Relaxed structures from a DFT study of these cases:
- Au (Fm-3m)
- pseudomorphic Au on Mo(100)

They can include metastable forms and reference structures, such as a clean host or a free molecule. Learned potentials proposed many of the starting structures, and made any amorphous part.

Whole layers (AuMo10, net moment 1 μB), relaxed in r2SCAN+rVV10 with the first 2 atoms held:
11
Lattice="3.1433 0 0 0 3.1433 0 0 0 36.1" pbc="T T F"
Mo 0 0 2
Mo 1.572 1.572 3.572
Mo 0 0 5.132
Mo 1.571 1.571 6.698
Mo 3.143 3.143 8.285
Mo 1.571 1.571 9.833
Mo 3.143 3.143 11.435
Mo 1.571 1.571 12.979
Mo 3.143 3.143 14.565
Mo 1.571 1.571 16.025
Au 3.143 3.143 17.792

Whole layers (AuMo10), relaxed in PBEsol with the first 2 atoms held:
11
Lattice="3.1296 0 0 0 3.1296 0 0 0 35.9426" pbc="T T F"
Mo 0 0 1.991
Mo 1.565 1.565 3.556
Mo 0 0 5.105
Mo 1.565 1.565 6.667
Mo 3.129 3.129 8.243
Mo 1.564 1.564 9.786
Mo 3.129 3.129 11.377
Mo 1.564 1.564 12.925
Mo 3.129 3.129 14.491
Mo 1.564 1.564 15.96
Au 3.129 3.129 17.709

Whole layers (AuMo10), relaxed in rev-vdW-DF2 with the first 2 atoms held:
11
Lattice="3.1486 0 0 0 3.1486 0 0 0 36.161" pbc="T T F"
Mo 0 0 2.003
Mo 1.574 1.574 3.578
Mo 0 0 5.141
Mo 1.574 1.574 6.708
Mo 0 0 8.298
Mo 1.574 1.574 9.846
Mo 3.148 3.148 11.451
Mo 1.574 1.574 13.002
Mo 3.148 3.148 14.585
Mo 1.574 1.574 16.058
Au 3.148 3.148 17.85

Whole layers (AuMo10), relaxed in RPBE with the first 2 atoms held:
11
Lattice="3.1749 0 0 0 3.1749 0 0 0 36.4628" pbc="T T F"
Mo 0 0 2.02
Mo 1.587 1.587 3.608
Mo 0.001 0.001 5.184
Mo 1.589 1.589 6.764
Mo 0.002 0.002 8.366
Mo 1.59 1.59 9.928
Mo 0.003 0.003 11.546
Mo 1.59 1.59 13.106
Mo 0.003 0.003 14.707
Mo 1.591 1.591 16.188
Au 0.004 0.004 18.025

Whole layers (Au2Mo10, net moment 0.8 μB), relaxed in r2SCAN+rVV10 with the first 2 atoms held:
12
Lattice="3.1433 0 0 0 3.1433 0 0 0 36.1" pbc="T T F"
Mo 0 0 2
Mo 1.572 1.572 3.572
Mo 0 0 5.136
Mo 1.572 1.572 6.698
Mo 0 0 8.289
Mo 1.572 1.572 9.838
Mo 0 0 11.437
Mo 1.572 1.572 12.986
Mo 0 0 14.575
Mo 1.572 1.572 16.017
Au 0 0 17.795
Au 1.572 1.572 19.506

Whole layers (Au2Mo10), relaxed in PBEsol with the first 2 atoms held:
12
Lattice="3.1296 0 0 0 3.1296 0 0 0 35.9426" pbc="T T F"
Mo 0 0 1.991
Mo 1.565 1.565 3.556
Mo 0 0 5.107
Mo 1.565 1.565 6.667
Mo 0 0 8.245
Mo 1.565 1.565 9.789
Mo 0 0 11.379
Mo 1.565 1.565 12.93
Mo 0 0 14.5
Mo 1.565 1.565 15.949
Au 0.001 0.001 17.72
Au 1.566 1.566 19.415

Whole layers (Au2Mo10), relaxed in rev-vdW-DF2 with the first 2 atoms held:
12
Lattice="3.1486 0 0 0 3.1486 0 0 0 36.161" pbc="T T F"
Mo 0 0 2.003
Mo 1.574 1.574 3.578
Mo 0 0 5.143
Mo 1.574 1.574 6.708
Mo 0 0 8.299
Mo 1.574 1.574 9.848
Mo 0 0 11.453
Mo 1.574 1.574 13.007
Mo 0 0 14.592
Mo 1.575 1.575 16.046
Au 0 0 17.849
Au 1.574 1.574 19.605

Whole layers (Au2Mo10), relaxed in RPBE with the first 2 atoms held:
12
Lattice="3.1749 0 0 0 3.1749 0 0 0 36.4628" pbc="T T F"
Mo 0 0 2.02
Mo 1.587 1.587 3.608
Mo 0 0 5.187
Mo 1.587 1.587 6.763
Mo 0 0 8.369
Mo 1.587 1.587 9.93
Mo 0 0 11.549
Mo 1.587 1.587 13.112
Mo 0 0 14.716
Mo 1.587 1.587 16.177
Au 0 0 18.023
Au 1.587 1.587 19.83

Whole layers (Au3Mo10, net moment 1 μB), relaxed in r2SCAN+rVV10 with the first 2 atoms held:
13
Lattice="3.1433 0 0 0 3.1433 0 0 0 36.1" pbc="T T F"
Mo 0 0 2
Mo 1.572 1.572 3.572
Mo 0 0 5.134
Mo 1.572 1.572 6.699
Mo 0 0 8.286
Mo 1.572 1.572 9.835
Mo 0.001 0.001 11.437
Mo 1.572 1.572 12.985
Mo 0.001 0.001 14.571
Mo 1.573 1.573 16.023
Au 0.001 0.001 17.755
Au 1.573 1.573 19.513
Au 0.001 0.001 21.234

Whole layers (Au3Mo10), relaxed in PBEsol with the first 2 atoms held:
13
Lattice="3.1296 0 0 0 3.1296 0 0 0 35.9426" pbc="T T F"
Mo 0 0 1.991
Mo 1.565 1.565 3.556
Mo 0 0 5.105
Mo 1.565 1.565 6.668
Mo 3.129 3.129 8.243
Mo 1.564 1.564 9.787
Mo 3.129 3.129 11.38
Mo 1.564 1.564 12.929
Mo 3.128 3.128 14.497
Mo 1.563 1.563 15.955
Au 3.128 3.128 17.681
Au 1.563 1.563 19.429
Au 3.128 3.128 21.132

Whole layers (Au3Mo10), relaxed in rev-vdW-DF2 with the first 2 atoms held:
13
Lattice="3.1486 0 0 0 3.1486 0 0 0 36.161" pbc="T T F"
Mo 0 0 2.003
Mo 1.574 1.574 3.578
Mo 0.001 0.001 5.141
Mo 1.576 1.576 6.708
Mo 0.003 0.003 8.296
Mo 1.578 1.578 9.845
Mo 0.004 0.004 11.451
Mo 1.579 1.579 13.005
Mo 0.005 0.005 14.587
Mo 1.58 1.58 16.05
Au 0.006 0.006 17.808
Au 1.581 1.581 19.601
Au 0.007 0.007 21.362

Whole layers (Au3Mo10), relaxed in RPBE with the first 2 atoms held:
13
Lattice="3.1749 0 0 0 3.1749 0 0 0 36.4628" pbc="T T F"
Mo 0 0 2.02
Mo 1.587 1.587 3.608
Mo 0.001 0.001 5.185
Mo 1.59 1.59 6.765
Mo 0.004 0.004 8.366
Mo 1.592 1.592 9.929
Mo 0.006 0.006 11.548
Mo 1.595 1.595 13.111
Mo 0.008 0.008 14.712
Mo 1.596 1.596 16.182
Au 0.011 0.011 17.983
Au 1.6 1.6 19.834
Au 0.013 0.013 21.646

Whole layers (AuMo10, net moment 2.8 μB), relaxed in r2SCAN+rVV10 with the first 2 atoms held:
11
Lattice="3.1433 0 0 0 3.1433 0 0 0 36.1" pbc="T T F"
Mo 0 0 2
Mo 1.572 1.572 3.572
Mo 0 0 5.117
Mo 1.571 1.571 6.71
Mo 3.143 3.143 8.268
Mo 1.571 1.571 9.854
Mo 3.143 3.143 11.406
Mo 1.571 1.571 13.009
Mo 3.143 3.143 14.442
Au 1.571 1.571 16.215
Mo 3.143 3.143 17.817

Whole layers (AuMo10), relaxed in PBEsol with the first 2 atoms held:
11
Lattice="3.1296 0 0 0 3.1296 0 0 0 35.9426" pbc="T T F"
Mo 0 0 1.991
Mo 1.565 1.565 3.556
Mo 0 0 5.094
Mo 1.565 1.565 6.678
Mo 0 0 8.229
Mo 1.565 1.565 9.803
Mo 0.001 0.001 11.359
Mo 1.565 1.565 12.941
Mo 0.001 0.001 14.382
Au 1.565 1.565 16.129
Mo 0.001 0.001 17.695

Whole layers (AuMo10), relaxed in rev-vdW-DF2 with the first 2 atoms held:
11
Lattice="3.1486 0 0 0 3.1486 0 0 0 36.161" pbc="T T F"
Mo 0 0 2.003
Mo 1.574 1.574 3.578
Mo 0 0 5.127
Mo 1.574 1.574 6.72
Mo 0 0 8.281
Mo 1.574 1.574 9.864
Mo 0 0 11.428
Mo 1.574 1.574 13.022
Mo 0 0 14.469
Au 1.574 1.574 16.249
Mo 0 0 17.849

Whole layers (AuMo10), relaxed in RPBE with the first 2 atoms held:
11
Lattice="3.1749 0 0 0 3.1749 0 0 0 36.4628" pbc="T T F"
Mo 0 0 2.02
Mo 1.587 1.587 3.608
Mo 0 0 5.171
Mo 1.588 1.588 6.776
Mo 0.001 0.001 8.35
Mo 1.589 1.589 9.947
Mo 0.002 0.002 11.521
Mo 1.59 1.59 13.132
Mo 0.002 0.002 14.586
Au 1.59 1.59 16.406
Mo 0.003 0.003 18.024
